Relaxed structures from a DFT study of an adlayer of Cp on Co(0001)

They can include metastable forms and reference structures, such as a clean host or a free molecule. Learned potentials proposed many of the starting structures, and made any amorphous part.

A slab (C15Co64H15, net moment 100.7 μB), relaxed in rev-vdW-DF2 with the first 32 atoms held:
94
Lattice="9.913 0 0 -4.9565 8.5849 0 0 0 25" pbc="T T F"
Co 0 1.431 6
Co 2.478 1.431 6
Co 4.957 1.431 6
Co 7.435 1.431 6
Co -1.239 3.577 6
Co 1.239 3.577 6
Co 3.717 3.577 6
Co 6.196 3.577 6
Co -2.478 5.723 6
Co 0 5.723 6
Co 2.478 5.723 6
Co 4.957 5.723 6
Co -3.717 7.87 6
Co -1.239 7.87 6
Co 1.239 7.87 6
Co 3.717 7.87 6
Co 1.239 0.715 8.001
Co 3.717 0.715 8.001
Co 6.196 0.715 8.001
Co 8.674 0.715 8.001
Co 0 2.862 8.001
Co 2.478 2.862 8.001
Co 4.957 2.862 8.001
Co 7.435 2.862 8.001
Co -1.239 5.008 8.001
Co 1.239 5.008 8.001
Co 3.717 5.008 8.001
Co 6.196 5.008 8.001
Co -2.478 7.154 8.001
Co 0 7.154 8.001
Co 2.478 7.154 8.001
Co 4.957 7.154 8.001
Co 0.01 1.441 10.006
Co 2.503 1.427 10.049
Co 4.944 1.422 10.018
Co 7.422 1.425 9.985
Co -1.238 3.585 9.984
Co 1.24 3.568 10.046
Co 6.172 3.599 9.997
Co -2.491 5.733 10.032
Co 0.015 5.731 10.035
Co -3.714 7.88 10.035
Co 1.233 7.88 10.038
Co 3.724 7.86 10.017
Co 3.694 3.596 10.05
Co 2.479 5.711 10.059
Co 4.955 5.734 10.071
Co -1.233 7.869 10.08
Co 8.666 0.74 11.887
Co 4.942 2.859 11.918
Co 7.404 2.871 11.862
Co -1.251 5.002 11.911
Co 1.25 0.773 11.952
Co 6.236 0.767 11.98
Co -0.112 2.871 11.976
Co 1.249 4.958 12.028
Co 6.211 4.958 12.04
Co -2.508 7.147 11.986
Co 0.035 7.105 12.037
Co 2.473 7.149 11.956
Co 4.951 7.243 12.023
Co 3.753 0.688 12.067
Co 2.48 2.854 12.056
Co 3.737 5.049 12.074
C 6.381 0.549 13.947
C 5.055 1.143 13.927
C 1.396 2.012 13.898
C -0.033 2.312 13.911
C -0.168 3.748 13.909
C 6.56 5.746 13.92
C -3.891 7.113 13.908
C 1.235 7.687 13.894
C 4.067 0.083 14.029
C 2.129 3.257 14.02
C 1.159 4.359 13.998
C 5.425 4.84 13.971
C 4.19 5.63 14.025
C 4.586 7.036 14.015
C -0.177 7.393 14.03
H 2.01 6.993 14.223
H -0.775 1.617 14.307
H 4.855 2.147 14.298
H -1.073 4.249 14.256
H -3.343 7.937 14.349
H 7.237 1.025 14.43
H 1.772 1.103 14.353
H 5.506 3.861 14.442
H -2.41 5.523 14.416
H -0.554 6.511 14.548
H 3.993 7.827 14.478
H 3.18 0.218 14.644
H 3.068 3.312 14.571
H 1.307 5.251 14.612
H 3.342 5.307 14.63

A slab (C20Co64H20, net moment 99.7 μB), relaxed in rev-vdW-DF2 with the first 32 atoms held:
104
Lattice="9.913 0 0 -4.9565 8.5849 0 0 0 25" pbc="T T F"
Co 0 1.431 6
Co 2.478 1.431 6
Co 4.957 1.431 6
Co 7.435 1.431 6
Co -1.239 3.577 6
Co 1.239 3.577 6
Co 3.717 3.577 6
Co 6.196 3.577 6
Co -2.478 5.723 6
Co 0 5.723 6
Co 2.478 5.723 6
Co 4.957 5.723 6
Co -3.717 7.87 6
Co -1.239 7.87 6
Co 1.239 7.87 6
Co 3.717 7.87 6
Co 1.239 0.715 8.001
Co 3.717 0.715 8.001
Co 6.196 0.715 8.001
Co 8.674 0.715 8.001
Co 0 2.862 8.001
Co 2.478 2.862 8.001
Co 4.957 2.862 8.001
Co 7.435 2.862 8.001
Co -1.239 5.008 8.001
Co 1.239 5.008 8.001
Co 3.717 5.008 8.001
Co 6.196 5.008 8.001
Co -2.478 7.154 8.001
Co 0 7.154 8.001
Co 2.478 7.154 8.001
Co 4.957 7.154 8.001
Co -0.008 1.434 10.033
Co 2.482 1.422 10.014
Co 4.961 1.434 10.023
Co 7.441 1.431 10.04
Co -1.247 3.583 10.044
Co 1.241 3.58 10.027
Co 3.735 3.566 10.031
Co 6.192 3.579 10.044
Co -2.483 5.717 10.041
Co -0.018 5.704 10.045
Co 2.472 5.721 10.014
Co 4.951 5.726 10.027
Co -3.721 7.875 10.017
Co -1.25 7.864 10.016
Co 1.232 7.862 10.015
Co 3.71 7.891 10.045
Co 6.228 0.67 11.949
Co 2.489 2.857 11.935
Co 3.678 4.991 11.934
Co -0.008 7.138 11.938
Co 2.477 7.131 11.942
Co 4.941 7.16 11.947
Co 1.26 0.716 11.966
Co 3.719 0.703 11.97
Co 0.016 2.917 11.966
Co 4.967 2.851 12.048
Co 7.429 2.86 11.978
Co 1.255 5.034 11.977
Co 6.137 5.011 11.995
Co -2.495 7.179 11.978
Co 8.693 0.729 12.074
Co -1.269 5.01 12.066
C 5 0.083 13.765
C 1.26 2.168 13.762
C -3.661 6.461 13.828
C 0.964 0.757 13.93
C 6.237 0.802 13.914
C 3.911 1.032 13.921
C 5.897 2.209 13.944
C 0.048 2.912 13.945
C -2.292 6.939 13.935
C 9.442 0.614 14.025
C -1.018 1.933 14
C 4.482 2.359 13.986
C -2.246 4.638 14.013
C 6.271 5.036 13.981
C -1.412 5.787 13.999
H 2.602 7.287 14.038
H 2.195 2.644 14.058
H 3.718 4.937 14.064
H 0.001 7.63 14.09
H 5.372 7.016 14.157
H 6.509 2.933 14.443
H 0.066 3.875 14.448
H 1.572 0.091 14.514
H 7.075 0.388 14.459
H 3.038 0.839 14.52
H 7.957 2.108 14.486
H 4.005 3.167 14.528
H -1.907 3.76 14.527
H 5.486 4.529 14.529
H -0.436 5.814 14.492
H -2.011 7.805 14.506
H 4.023 8.389 14.591
C 2.85 5.183 14.679
C 2.253 6.477 14.681
C 2.352 4.471 15.794
C 1.39 6.562 15.793
H 2.629 3.47 16.121
H 0.827 7.433 16.122
C 1.455 5.323 16.473
H 0.932 5.08 17.396

A slab (C20Co64H20, net moment 101.7 μB), relaxed in rev-vdW-DF2 with the first 32 atoms held:
104
Lattice="9.913 0 0 -4.9565 8.5849 0 0 0 25" pbc="T T F"
Co 0 1.431 6
Co 2.478 1.431 6
Co 4.957 1.431 6
Co 7.435 1.431 6
Co -1.239 3.577 6
Co 1.239 3.577 6
Co 3.717 3.577 6
Co 6.196 3.577 6
Co -2.478 5.723 6
Co 0 5.723 6
Co 2.478 5.723 6
Co 4.957 5.723 6
Co -3.717 7.87 6
Co -1.239 7.87 6
Co 1.239 7.87 6
Co 3.717 7.87 6
Co 1.239 0.715 8.001
Co 3.717 0.715 8.001
Co 6.196 0.715 8.001
Co 8.674 0.715 8.001
Co 0 2.862 8.001
Co 2.478 2.862 8.001
Co 4.957 2.862 8.001
Co 7.435 2.862 8.001
Co -1.239 5.008 8.001
Co 1.239 5.008 8.001
Co 3.717 5.008 8.001
Co 6.196 5.008 8.001
Co -2.478 7.154 8.001
Co 0 7.154 8.001
Co 2.478 7.154 8.001
Co 4.957 7.154 8.001
Co 0.001 1.431 10.021
Co 2.463 1.444 10.043
Co 4.974 1.424 10.016
Co 1.226 3.57 10.027
Co 3.707 3.584 10.012
Co 6.216 3.58 10.023
Co -2.462 5.726 10.022
Co 0.002 5.722 10.033
Co 4.959 5.73 9.987
Co -3.699 7.892 10.034
Co -1.22 7.865 10.021
Co 3.721 7.864 10.04
Co 7.421 1.434 10.075
Co -1.249 3.572 10.056
Co 2.484 5.732 10.05
Co 1.26 7.877 10.068
Co 3.695 0.716 11.905
Co 4.967 2.865 11.887
Co 6.219 5.035 11.917
Co 5.026 7.17 11.947
Co 1.252 0.735 12.049
Co 8.663 0.697 11.954
Co -0.043 2.863 11.978
Co 2.505 2.897 12.003
Co -1.243 5.024 11.994
Co 1.258 5.005 11.953
Co 3.758 5.008 11.973
Co 0.023 7.127 11.97
Co -2.431 7.153 11.953
Co 6.146 0.723 12.081
Co 7.404 2.856 12.061
Co 2.5 7.162 12.063
H 4.931 3.088 13.64
C 5.784 2.354 13.754
C 5.028 5.835 13.768
C 0.207 1.62 13.941
C 0.1 3.052 13.949
C 1.439 3.57 13.851
C 4.909 7.273 13.905
C 3.483 7.586 13.937
C 1.612 1.251 14.017
C 2.382 2.48 13.979
C 3.72 5.255 13.954
C 2.762 6.357 13.996
H -2.414 7.391 13.999
H 5.943 5.311 14.069
H 0.213 7.183 14.077
H 1.615 4.574 14.201
H 4.494 0.562 14.258
H 9.314 1.017 14.332
C 5.46 1.061 14.349
H -0.69 3.62 14.429
H 3.048 8.485 14.367
H 3.333 2.537 14.506
C 6.923 2.865 14.495
H 7.279 3.893 14.473
H 3.596 4.352 14.541
H 1.802 6.305 14.491
H -4.274 7.845 14.457
H 1.989 0.415 14.607
C -0.462 6.519 14.628
C -1.887 6.663 14.624
C 6.353 0.841 15.413
C 7.247 1.93 15.49
C -0.114 5.751 15.764
C -2.399 5.988 15.751
H 0.885 5.488 16.108
H 6.475 5.938 16.071
H 1.365 8.57 16.087
H 8.031 2.057 16.237
C -1.303 5.431 16.447
H -1.366 4.875 17.382

A slab (C20Co64H20, net moment 102.2 μB), relaxed in rev-vdW-DF2 with the first 32 atoms held:
104
Lattice="9.913 0 0 -4.9565 8.5849 0 0 0 25" pbc="T T F"
Co 0 1.431 6
Co 2.478 1.431 6
Co 4.957 1.431 6
Co 7.435 1.431 6
Co -1.239 3.577 6
Co 1.239 3.577 6
Co 3.717 3.577 6
Co 6.196 3.577 6
Co -2.478 5.723 6
Co 0 5.723 6
Co 2.478 5.723 6
Co 4.957 5.723 6
Co -3.717 7.87 6
Co -1.239 7.87 6
Co 1.239 7.87 6
Co 3.717 7.87 6
Co 1.239 0.715 8.001
Co 3.717 0.715 8.001
Co 6.196 0.715 8.001
Co 8.674 0.715 8.001
Co 0 2.862 8.001
Co 2.478 2.862 8.001
Co 4.957 2.862 8.001
Co 7.435 2.862 8.001
Co -1.239 5.008 8.001
Co 1.239 5.008 8.001
Co 3.717 5.008 8.001
Co 6.196 5.008 8.001
Co -2.478 7.154 8.001
Co 0 7.154 8.001
Co 2.478 7.154 8.001
Co 4.957 7.154 8.001
Co 0.001 1.41 10.036
Co 4.953 1.413 10.041
Co -1.25 3.589 10.033
Co 1.247 3.567 10.014
Co 3.699 3.558 10.01
Co 6.206 3.582 10.018
Co -0.009 5.731 10.03
Co 2.475 5.734 10.004
Co 4.967 5.725 9.999
Co -3.706 7.879 10.042
Co 1.251 7.879 10.038
Co 3.713 7.881 10
Co 2.472 1.436 10.073
Co 7.436 1.44 10.069
Co -2.47 5.734 10.058
Co -1.25 7.884 10.069
Co -0.012 2.839 11.899
Co 4.953 2.873 11.9
Co 1.256 4.98 11.912
Co 3.74 4.99 11.889
Co 4.941 7.156 11.913
Co 1.243 0.694 12.033
Co 3.69 0.746 12.043
Co 6.159 0.745 12.046
Co 8.661 0.713 12.011
Co 2.448 2.93 12.049
Co 7.426 2.909 12.021
Co -1.176 5.019 12.046
Co 6.165 5.03 11.977
Co 2.492 7.118 11.963
Co -2.468 7.158 12.048
Co 0.029 7.19 11.955
H 1.338 4.927 13.661
H 1.005 1.384 13.777
H 3.994 5.14 13.818
C 3.445 7.907 13.821
H 3.623 1.799 13.938
C 1.986 4.034 13.901
C 6.583 4.254 13.882
C 6.469 5.707 13.891
C -2.096 6.262 13.949
C 2.163 7.235 13.917
C 1.135 8.264 13.922
C 8.188 0.753 13.972
C 6.733 0.967 14.016
C -1.9 3.938 13.962
C -1.17 5.172 14.075
H 4.363 7.441 14.171
C 1.694 0.683 14.297
H 5.808 3.625 14.315
C 3.342 4.414 14.329
H 0.133 8.08 14.306
C 3.102 0.972 14.445
H -1.523 3.024 14.405
H 5.649 6.218 14.39
H -1.865 7.234 14.383
H 6.267 1.808 14.526
H 2.057 6.318 14.489
H 8.898 1.34 14.556
H -0.215 5.263 14.587
C 1.408 3.411 15.102
H 0.387 3.052 15.198
C -3.671 8.56 15.462
C 3.56 3.986 15.624
C 3.523 0.426 15.67
H -4.679 8.248 15.724
H 4.515 0.515 16.11
C 2.35 3.384 16.103
H 4.472 4.125 16.204
C -2.554 8.407 16.292
H 2.21 2.955 17.094
H -2.551 7.924 17.268

A slab (C20Co64H20, net moment 102.1 μB), relaxed in rev-vdW-DF2 with the first 32 atoms held:
104
Lattice="9.913 0 0 -4.9565 8.5849 0 0 0 25" pbc="T T F"
Co 0 1.431 6
Co 2.478 1.431 6
Co 4.957 1.431 6
Co 7.435 1.431 6
Co -1.239 3.577 6
Co 1.239 3.577 6
Co 3.717 3.577 6
Co 6.196 3.577 6
Co -2.478 5.723 6
Co 0 5.723 6
Co 2.478 5.723 6
Co 4.957 5.723 6
Co -3.717 7.87 6
Co -1.239 7.87 6
Co 1.239 7.87 6
Co 3.717 7.87 6
Co 1.239 0.715 8.001
Co 3.717 0.715 8.001
Co 6.196 0.715 8.001
Co 8.674 0.715 8.001
Co 0 2.862 8.001
Co 2.478 2.862 8.001
Co 4.957 2.862 8.001
Co 7.435 2.862 8.001
Co -1.239 5.008 8.001
Co 1.239 5.008 8.001
Co 3.717 5.008 8.001
Co 6.196 5.008 8.001
Co -2.478 7.154 8.001
Co 0 7.154 8.001
Co 2.478 7.154 8.001
Co 4.957 7.154 8.001
Co 2.493 1.42 10.028
Co 4.959 1.428 10.02
Co 7.441 1.434 10.043
Co -1.243 3.573 9.989
Co 1.242 3.561 10.011
Co 3.716 3.554 10.043
Co 6.172 3.579 10.035
Co -2.487 5.733 10.023
Co -0.011 5.737 10.023
Co 2.478 5.74 10.018
Co 4.954 5.738 10.022
Co -3.715 7.87 10.034
Co -0.008 1.427 10.052
Co -1.228 7.86 10.055
Co 1.246 7.854 10.076
Co 3.705 7.879 10.068
Co 7.395 2.908 11.949
Co -1.27 5.006 11.918
Co 1.234 5.006 11.889
Co 3.733 4.981 11.906
Co 1.236 0.729 11.958
Co 3.743 0.667 11.975
Co 6.223 0.708 11.959
Co -0.015 2.889 11.97
Co 2.443 2.861 12.004
Co 4.941 2.856 12.045
Co 6.177 5.039 11.954
Co -2.486 7.137 11.995
Co 4.977 7.178 11.972
Co 8.66 0.718 12.059
Co 0.027 7.12 12.064
Co 2.502 7.099 12.081
H 1.065 4.854 13.644
C 2.395 1.59 13.849
C -1.365 3.56 13.777
C 1.277 5.96 13.758
C 3.511 0.685 13.941
C 7.813 1.345 13.943
C 4.702 1.491 13.923
C 7.368 2.733 13.913
C -0.673 1.339 13.993
C -0.204 2.721 13.953
C 2.872 2.949 13.982
C 4.321 2.894 14.013
H 5.977 4.917 14.011
H -1.372 4.614 14.077
H 4.842 7.299 14.087
H 1.44 1.243 14.209
H 5.626 1.091 14.314
H 3.475 5.737 14.258
H 7.256 0.517 14.376
C 2.559 6.321 14.355
H -1.544 8.306 14.432
H -0.143 0.534 14.482
H 0.643 3.068 14.535
H 6.501 3.075 14.458
H 2.351 3.745 14.51
H -0.802 6.49 14.473
C 0.267 6.694 14.497
H 4.858 3.634 14.606
C 6.339 5.738 14.637
C 5.755 7.045 14.637
C 2.305 7.203 15.42
C 0.915 7.438 15.494
C -2.729 5.634 15.761
C -3.663 7.733 15.77
H 1.021 0.145 16.112
H -2.167 4.76 16.082
H 3.063 7.601 16.095
H 0.414 8.055 16.24
C -2.79 6.864 16.453
H -2.276 7.089 17.386
